Relaxed structures from a DFT study of gaseous GeMe3(CF3); name: trimethyl(trifluoromethyl)germane

They can include metastable forms and fragments. An ion may have rearranged or come apart. Learned potentials proposed many of the starting structures.

The neutral form of GeMe3(CF3) (4 C, 3 F, 1 Ge and 9 H atoms, singlet), relaxed in ωB97X-D3(BJ):
17
pbc="F F F"
Ge 0.048 -0.008 0.122
C -1.372 0.606 1.295
H -1.046 0.564 2.346
H -1.646 1.644 1.056
H -2.265 -0.026 1.181
C 1.608 1.149 0.163
H 1.324 2.185 -0.072
H 2.07 1.131 1.162
H 2.354 0.815 -0.573
C 0.494 -1.879 0.394
H 0.901 -2.032 1.405
H 1.248 -2.203 -0.339
H -0.4 -2.508 0.278
F 0.194 -0.331 -2.678
C -0.687 0.117 -1.744
F -1.002 1.393 -2.092
F -1.822 -0.615 -1.905

The cation of GeMe3(CF3) (4 C, 3 F, 1 Ge and 9 H atoms, charge +1, doublet), relaxed in ωB97X-D3(BJ):
17
pbc="F F F"
Ge -0.033 -0.493 0.141
C -0.861 -1.061 -1.492
H -1.036 -2.148 -1.413
H -0.205 -0.883 -2.355
H -1.832 -0.569 -1.639
C -1.126 -0.151 1.677
H -2.088 0.298 1.393
H -1.33 -1.124 2.159
H -0.604 0.487 2.405
C 1.857 -0.721 0.365
H 2.394 -0.552 -0.579
H 2.028 -1.767 0.674
H 2.248 -0.063 1.153
F 0.698 2.548 0.457
C 0.132 1.947 -0.553
F 0.862 1.94 -1.635
F -1.104 2.312 -0.757
